Relaxed crystal structures

Sc2Rh5ZnB2 (P4/mbm), relaxed in r2SCAN:
{"group": "P4/mbm", "cell": {"a": 9.277, "c": 3.038}, "sites": [["Sc", "4g", 0.1754, 0.6754, 0], ["Rh", "2c", 0, 0.5, 0.5], ["Rh", "8j", 0.0705, 0.2169, 0.5], ["Zn", "2a", 0, 0, 0], ["B", "4g", 0.374, 0.874, 0]]}

Zr2TaOs5B2 (P4/mbm), relaxed in r2SCAN:
{"group": "P4/mbm", "cell": {"a": 9.537, "c": 3.097}, "sites": [["Zr", "4g", 0.1763, 0.6763, 0], ["Ta", "2a", 0, 0, 0], ["Os", "2c", 0, 0.5, 0.5], ["Os", "8j", 0.0698, 0.2186, 0.5], ["B", "4g", 0.3794, 0.8794, 0]]}

Sc2Ir5SiB2 (P4/mbm), relaxed in r2SCAN:
{"group": "P4/mbm", "cell": {"a": 9.187, "c": 3.108}, "sites": [["Sc", "4g", 0.1753, 0.6753, 0], ["Ir", "2c", 0, 0.5, 0.5], ["Ir", "8j", 0.0704, 0.2123, 0.5], ["Si", "2a", 0, 0, 0], ["B", "4g", 0.3761, 0.8761, 0]]}

Sc2Rh5SiB2 (P4/mbm), relaxed in r2SCAN:
{"group": "P4/mbm", "cell": {"a": 9.106, "c": 3.105}, "sites": [["Sc", "4g", 0.1745, 0.6745, 0], ["Rh", "2c", 0, 0.5, 0.5], ["Rh", "8j", 0.071, 0.2123, 0.5], ["Si", "2a", 0, 0, 0], ["B", "4g", 0.3759, 0.8759, 0]]}

Zr2Rh5ZnB2 (P4/mbm), relaxed in r2SCAN:
{"group": "P4/mbm", "cell": {"a": 9.208, "c": 3.16}, "sites": [["Zr", "4g", 0.1758, 0.6758, 0], ["Rh", "2c", 0, 0.5, 0.5], ["Rh", "8j", 0.0708, 0.2174, 0.5], ["Zn", "2a", 0, 0, 0], ["B", "4g", 0.376, 0.876, 0]]}
